Relaxed structures from a DFT study of an adlayer of OH on Ni/Si-terminated NiSi(111)

They can include metastable forms and reference structures, such as a clean host or a free molecule. Learned potentials proposed many of the starting structures, and made any amorphous part.

A slab (H17Ni42O17Si48), relaxed in rev-vdW-DF2 with the first 51 atoms held:
124
Lattice="12.2077 0 0 -3.6401 9.4845 0 0 0 25" pbc="T T F"
Si 10.925 0.632 6
Si 5.643 3.794 6
Si 0.36 6.955 6
Ni 10.224 2.833 6.214
Ni 4.942 5.995 6.214
Ni -0.341 9.156 6.214
Si 5.426 0.475 6.349
Si 0.144 3.637 6.349
Si 7.069 6.798 6.349
Si 1.746 1.488 6.425
Si 8.671 4.65 6.425
Si 3.389 7.811 6.425
Ni 3.874 2.291 6.56
Ni -1.409 5.453 6.56
Ni 5.516 8.614 6.56
Si 8.455 1.331 6.774
Si 3.172 4.492 6.774
Si -2.11 7.654 6.774
Ni 6.365 2.25 7.511
Ni 1.083 5.412 7.511
Ni 8.008 8.573 7.511
Ni -0.119 1.743 7.78
Ni 6.806 4.905 7.78
Ni 1.523 8.066 7.78
Si 9.998 2.662 8.517
Si 4.716 5.824 8.517
Si -0.567 8.985 8.517
Ni 2.372 1.702 8.731
Ni 9.297 4.863 8.731
Ni 4.015 8.025 8.731
Si 6.102 0.357 8.942
Si 4.499 2.505 8.866
Si 0.82 3.518 8.942
Si -0.783 5.667 8.866
Si 7.745 6.68 8.942
Si 6.142 8.828 8.866
Ni 8.229 1.16 9.077
Ni 2.947 4.321 9.077
Ni -2.336 7.483 9.077
Si 0.603 0.2 9.291
Si 7.528 3.361 9.291
Si 2.246 6.522 9.291
Ni 10.721 1.119 10.028
Ni 5.438 4.28 10.028
Ni 0.156 7.441 10.028
Ni 4.236 0.612 10.296
Ni -1.046 3.773 10.296
Ni 5.879 6.934 10.296
Si 2.147 1.531 11.033
Si 9.072 4.692 11.033
Si 3.789 7.854 11.033
Ni 6.691 0.578 11.21
Ni 1.495 3.746 11.287
Ni 8.34 6.889 11.344
Si 8.819 1.363 11.382
Si 5.186 2.397 11.442
Si -0.059 5.539 11.434
Si -1.725 7.669 11.426
Si 6.772 8.719 11.39
Ni -3.255 9.483 11.498
Ni 7.31 3.19 11.596
Si 3.648 4.52 11.592
Ni 2.085 6.308 11.564
Si -0.38 2.203 11.737
Si 1.358 8.504 11.714
Si 6.578 5.372 11.772
Ni 4.584 6.372 12.493
Ni 3.354 2.473 12.732
Ni 9.635 3.045 12.658
Ni -0.865 9.407 12.659
Ni -1.885 5.817 12.784
Ni 4.879 8.993 12.813
Si 1.086 3.36 13.47
Ni 7.434 8.876 13.532
Ni 5.67 2.587 13.72
Ni 0.636 5.546 13.717
Ni -0.585 1.899 13.848
Si 8.1 6.738 13.814
Ni 1.636 8.023 13.814
Ni 6.432 5.072 13.898
Si -0.618 7.48 13.927
Si 0.917 0.243 13.991
Si 6.836 0.52 14.134
Si 4.363 0.75 14.11
Si 9.529 1.072 14.14
Si 7.79 3.026 14.156
H 4.012 5.632 14.188
Si 5.754 7.389 14.182
O 10.05 4.581 14.447
O 2.294 2.987 14.621
H 9.363 5.096 15.028
O 3.694 5.233 15.105
H 1.989 2.272 15.227
Si -0.652 4.457 15.207
Si 4.868 3.888 15.412
Si 2.07 5.777 15.424
O 8.6 6.357 15.427
O 1.364 0.419 15.629
O -1.165 7.516 15.555
O 3.879 0.69 15.741
O -0.507 2.841 15.716
H 9.391 6.889 15.698
O 2.149 7.417 15.673
O 6.889 0.199 15.829
H 2.371 0.569 15.77
O 8.088 3.32 15.828
O 5.482 7.595 15.831
H -1.537 8.389 15.849
O 9.488 0.977 15.903
H 2.777 8.129 16.03
O 6.038 4.935 16.093
H 9.776 0.077 16.182
H 7.788 0.387 16.183
H 4.099 1.504 16.276
H 11.026 2.462 16.318
H 8.498 2.563 16.298
H 6.88 4.447 16.318
H 5.716 6.769 16.318
H -0.905 6.137 16.624
O 4.15 3.154 16.728
O -0.797 5.158 16.715
O 1.972 4.999 16.896
H 3.358 3.631 17.072
H 1.058 4.987 17.257

A slab (H17Ni42O17Si48), relaxed in rev-vdW-DF2 with the first 51 atoms held:
124
Lattice="12.2077 0 0 -3.6401 9.4845 0 0 0 25" pbc="T T F"
Si 10.925 0.632 6
Si 5.643 3.794 6
Si 0.36 6.955 6
Ni 10.224 2.833 6.214
Ni 4.942 5.995 6.214
Ni -0.341 9.156 6.214
Si 5.426 0.475 6.349
Si 0.144 3.637 6.349
Si 7.069 6.798 6.349
Si 1.746 1.488 6.425
Si 8.671 4.65 6.425
Si 3.389 7.811 6.425
Ni 3.874 2.291 6.56
Ni -1.409 5.453 6.56
Ni 5.516 8.614 6.56
Si 8.455 1.331 6.774
Si 3.172 4.492 6.774
Si -2.11 7.654 6.774
Ni 6.365 2.25 7.511
Ni 1.083 5.412 7.511
Ni 8.008 8.573 7.511
Ni -0.119 1.743 7.78
Ni 6.806 4.905 7.78
Ni 1.523 8.066 7.78
Si 9.998 2.662 8.517
Si 4.716 5.824 8.517
Si -0.567 8.985 8.517
Ni 2.372 1.702 8.731
Ni 9.297 4.863 8.731
Ni 4.015 8.025 8.731
Si 6.102 0.357 8.942
Si 4.499 2.505 8.866
Si 0.82 3.518 8.942
Si -0.783 5.667 8.866
Si 7.745 6.68 8.942
Si 6.142 8.828 8.866
Ni 8.229 1.16 9.077
Ni 2.947 4.321 9.077
Ni -2.336 7.483 9.077
Si 0.603 0.2 9.291
Si 7.528 3.361 9.291
Si 2.246 6.522 9.291
Ni 10.721 1.119 10.028
Ni 5.438 4.28 10.028
Ni 0.156 7.441 10.028
Ni 4.236 0.612 10.296
Ni -1.046 3.773 10.296
Ni 5.879 6.934 10.296
Si 2.147 1.531 11.033
Si 9.072 4.692 11.033
Si 3.789 7.854 11.033
Ni 6.683 0.576 11.209
Ni 1.497 3.743 11.317
Si 8.813 1.343 11.382
Si 5.186 2.402 11.425
Si -0.049 5.528 11.419
Ni 8.335 6.885 11.387
Si -1.721 7.644 11.438
Si 6.764 8.714 11.394
Ni 2.095 6.296 11.55
Ni -3.259 9.465 11.496
Ni 7.313 3.176 11.574
Si 3.655 4.503 11.602
Si -0.37 2.2 11.729
Si 1.357 8.502 11.72
Si 6.574 5.365 11.775
Ni 4.577 6.363 12.491
Ni 9.644 3.03 12.626
Ni -0.865 9.391 12.633
Ni 3.383 2.44 12.746
Ni -1.827 5.81 12.798
Ni 4.864 8.983 12.834
Si 1.129 3.262 13.502
Ni 7.401 8.844 13.536
Ni 5.719 2.523 13.683
Ni 0.703 5.462 13.688
Ni -0.601 1.885 13.831
Ni 1.904 7.952 13.76
Si 0.894 0.194 13.926
Ni 6.438 5.086 13.906
Si 8.084 6.726 13.869
Si -0.41 7.48 13.894
Si 6.892 0.548 14.148
Si 4.418 0.643 14.075
Si 7.809 3.173 14.103
H 4.07 5.415 14.098
Si 9.538 1.061 14.156
Si 5.714 7.363 14.201
O 10.086 4.639 14.482
O 2.312 2.816 14.644
O 3.722 5.009 15.011
H 9.463 5.209 15.082
H 2.06 1.996 15.158
Si -0.614 4.434 15.202
Si 4.902 3.728 15.404
Si 2.148 5.638 15.366
O 8.744 6.504 15.451
O -0.893 7.62 15.534
O 1.315 0.458 15.58
O 2.483 7.261 15.637
O 4.119 0.472 15.742
H -2.718 7.118 15.67
O 7.003 0.34 15.847
O -0.562 2.819 15.755
O 8.116 3.383 15.778
O 5.24 7.451 15.82
O 9.505 1.09 15.885
H 3.421 7.505 15.886
H -0.671 8.523 15.889
H 0.52 0.693 16.097
O 6 4.834 16.106
H 4.006 1.335 16.231
H 8.563 2.59 16.162
H 6.116 0.25 16.256
H 8.757 0.557 16.255
H 10.863 2.485 16.252
H 6.873 4.388 16.312
H 5.55 6.644 16.299
H -0.76 6.183 16.55
O 4.151 2.976 16.694
O -0.701 5.202 16.682
O 2.025 4.886 16.849
H 3.368 3.474 17.031
H 1.115 4.923 17.218

A slab (H17Ni42O17Si48), relaxed in rev-vdW-DF2 with the first 51 atoms held:
124
Lattice="12.2077 0 0 -3.6401 9.4845 0 0 0 25" pbc="T T F"
Si 10.925 0.632 6
Si 5.643 3.794 6
Si 0.36 6.955 6
Ni 10.224 2.833 6.214
Ni 4.942 5.995 6.214
Ni -0.341 9.156 6.214
Si 5.426 0.475 6.349
Si 0.144 3.637 6.349
Si 7.069 6.798 6.349
Si 1.746 1.488 6.425
Si 8.671 4.65 6.425
Si 3.389 7.811 6.425
Ni 3.874 2.291 6.56
Ni -1.409 5.453 6.56
Ni 5.516 8.614 6.56
Si 8.455 1.331 6.774
Si 3.172 4.492 6.774
Si -2.11 7.654 6.774
Ni 6.365 2.25 7.511
Ni 1.083 5.412 7.511
Ni 8.008 8.573 7.511
Ni -0.119 1.743 7.78
Ni 6.806 4.905 7.78
Ni 1.523 8.066 7.78
Si 9.998 2.662 8.517
Si 4.716 5.824 8.517
Si -0.567 8.985 8.517
Ni 2.372 1.702 8.731
Ni 9.297 4.863 8.731
Ni 4.015 8.025 8.731
Si 6.102 0.357 8.942
Si 4.499 2.505 8.866
Si 0.82 3.518 8.942
Si -0.783 5.667 8.866
Si 7.745 6.68 8.942
Si 6.142 8.828 8.866
Ni 8.229 1.16 9.077
Ni 2.947 4.321 9.077
Ni -2.336 7.483 9.077
Si 0.603 0.2 9.291
Si 7.528 3.361 9.291
Si 2.246 6.522 9.291
Ni 10.721 1.119 10.028
Ni 5.438 4.28 10.028
Ni 0.156 7.441 10.028
Ni 4.236 0.612 10.296
Ni -1.046 3.773 10.296
Ni 5.879 6.934 10.296
Si 2.147 1.531 11.033
Si 9.072 4.692 11.033
Si 3.789 7.854 11.033
Ni 6.692 0.577 11.208
Ni 1.483 3.745 11.286
Ni 8.337 6.891 11.337
Si 8.817 1.363 11.376
Si 5.197 2.395 11.441
Si -0.065 5.544 11.439
Si -1.722 7.682 11.428
Si 6.778 8.723 11.392
Si 3.632 4.509 11.549
Ni -3.252 9.483 11.498
Ni 7.316 3.201 11.613
Ni 2.082 6.31 11.558
Si -0.38 2.202 11.742
Si 1.354 8.506 11.715
Si 6.556 5.38 11.769
Ni 4.522 6.347 12.512
Ni 9.657 3.043 12.636
Ni 3.359 2.488 12.721
Ni -0.857 9.422 12.666
Ni -1.901 5.836 12.785
Ni 4.875 8.984 12.806
Si 1.117 3.364 13.481
Ni 7.454 8.884 13.54
Ni 5.672 2.608 13.721
Ni 0.667 5.559 13.718
Si 8.145 6.749 13.817
Ni 1.638 8.032 13.816
Ni -0.562 1.922 13.865
Ni 6.469 5.046 13.883
Si -0.615 7.486 13.927
Si 0.94 0.286 14.002
Si 6.845 0.518 14.137
Si 4.369 0.764 14.112
Si 9.544 1.071 14.127
Si 7.812 2.96 14.143
Si 5.813 7.366 14.098
O 10.055 4.579 14.43
O 2.38 3.12 14.628
H 9.362 5.044 15.025
Si -0.643 4.484 15.193
H 2.156 2.426 15.287
Si 4.886 3.955 15.419
O 3.791 5.401 15.371
Si 2.088 5.794 15.45
O 8.589 6.367 15.445
H 4.349 6.257 15.594
O -1.167 7.533 15.551
O 1.365 0.409 15.652
O 3.888 0.718 15.743
O -0.494 2.875 15.729
H 9.399 6.87 15.71
O 2.124 7.444 15.693
O 6.928 0.183 15.833
H 2.36 0.601 15.795
O 8.125 3.297 15.809
O 5.359 7.376 15.769
H -1.56 8.408 15.828
O 9.499 0.981 15.903
H 2.728 8.187 16.039
O 6.136 4.892 16.114
H 10.057 0.235 16.199
H 7.848 0.32 16.162
H 4.14 1.521 16.279
H 8.553 2.557 16.289
H 6.959 4.348 16.287
H 5.97 6.778 16.267
H 11.035 2.54 16.351
H -0.934 6.165 16.604
O 4.198 3.155 16.727
O -0.839 5.185 16.697
O 1.883 5.019 16.915
H 3.437 3.629 17.132
H 0.95 5.014 17.228

A slab (H17Ni42O17Si48), relaxed in rev-vdW-DF2 with the first 51 atoms held:
124
Lattice="12.2077 0 0 -3.6401 9.4845 0 0 0 25" pbc="T T F"
Si 10.925 0.632 6
Si 5.643 3.794 6
Si 0.36 6.955 6
Ni 10.224 2.833 6.214
Ni 4.942 5.995 6.214
Ni -0.341 9.156 6.214
Si 5.426 0.475 6.349
Si 0.144 3.637 6.349
Si 7.069 6.798 6.349
Si 1.746 1.488 6.425
Si 8.671 4.65 6.425
Si 3.389 7.811 6.425
Ni 3.874 2.291 6.56
Ni -1.409 5.453 6.56
Ni 5.516 8.614 6.56
Si 8.455 1.331 6.774
Si 3.172 4.492 6.774
Si -2.11 7.654 6.774
Ni 6.365 2.25 7.511
Ni 1.083 5.412 7.511
Ni 8.008 8.573 7.511
Ni -0.119 1.743 7.78
Ni 6.806 4.905 7.78
Ni 1.523 8.066 7.78
Si 9.998 2.662 8.517
Si 4.716 5.824 8.517
Si -0.567 8.985 8.517
Ni 2.372 1.702 8.731
Ni 9.297 4.863 8.731
Ni 4.015 8.025 8.731
Si 6.102 0.357 8.942
Si 4.499 2.505 8.866
Si 0.82 3.518 8.942
Si -0.783 5.667 8.866
Si 7.745 6.68 8.942
Si 6.142 8.828 8.866
Ni 8.229 1.16 9.077
Ni 2.947 4.321 9.077
Ni -2.336 7.483 9.077
Si 0.603 0.2 9.291
Si 7.528 3.361 9.291
Si 2.246 6.522 9.291
Ni 10.721 1.119 10.028
Ni 5.438 4.28 10.028
Ni 0.156 7.441 10.028
Ni 4.236 0.612 10.296
Ni -1.046 3.773 10.296
Ni 5.879 6.934 10.296
Si 2.147 1.531 11.033
Si 9.072 4.692 11.033
Si 3.789 7.854 11.033
Ni 6.688 0.576 11.206
Ni 1.501 3.743 11.294
Si 8.819 1.349 11.39
Si 5.188 2.398 11.424
Si -0.041 5.532 11.418
Ni 8.333 6.887 11.384
Si -1.727 7.645 11.433
Si 6.767 8.718 11.407
Ni -3.258 9.477 11.507
Ni 7.315 3.18 11.581
Si 3.655 4.502 11.599
Ni 2.096 6.299 11.551
Si -0.378 2.201 11.728
Si 1.366 8.5 11.727
Si 6.574 5.367 11.766
Ni 4.569 6.362 12.486
Ni -0.864 9.382 12.63
Ni 3.368 2.443 12.732
Ni 9.639 3.025 12.664
Ni -1.834 5.789 12.768
Ni 4.864 8.988 12.838
Si 1.109 3.301 13.469
Ni 7.426 8.83 13.555
Ni 5.689 2.536 13.685
Ni 0.68 5.498 13.703
Ni -0.571 1.855 13.833
Si 8.053 6.692 13.839
Ni 1.837 7.973 13.799
Ni 6.403 5.065 13.884
Si -0.478 7.471 13.906
Si 0.923 0.197 13.979
Si 4.399 0.67 14.065
Si 7.777 3.125 14.095
H 4.038 5.457 14.108
Si 6.863 0.541 14.157
Si 9.556 1.048 14.161
Si 5.705 7.366 14.194
O 10.091 4.573 14.421
O 2.285 2.889 14.637
O 3.705 5.054 15.029
H 9.405 5.078 15.012
H 1.945 2.161 15.211
Si -0.623 4.405 15.19
Si 4.899 3.781 15.396
Si 2.121 5.665 15.384
O 8.647 6.338 15.42
O -1.057 7.481 15.527
O 1.423 0.379 15.607
H 2.431 0.491 15.731
O 3.981 0.597 15.73
O -0.499 2.791 15.702
H 9.427 6.889 15.669
O 2.469 7.285 15.673
O 8.103 3.375 15.756
O 5.225 7.464 15.81
H -1.453 8.336 15.831
O 6.989 0.365 15.862
O 9.499 1.102 15.879
H 3.426 7.5 15.882
H 8.592 2.603 16.139
O 6.012 4.871 16.095
H 4.086 1.472 16.216
H 6.146 0.13 16.295
H 8.773 0.545 16.254
H 11.03 2.398 16.296
H 6.883 4.423 16.297
H 5.552 6.67 16.299
H -0.852 6.094 16.594
O 4.171 3.033 16.705
O -0.756 5.115 16.693
O 1.998 4.898 16.86
H 3.372 3.507 17.039
H 1.084 4.897 17.221
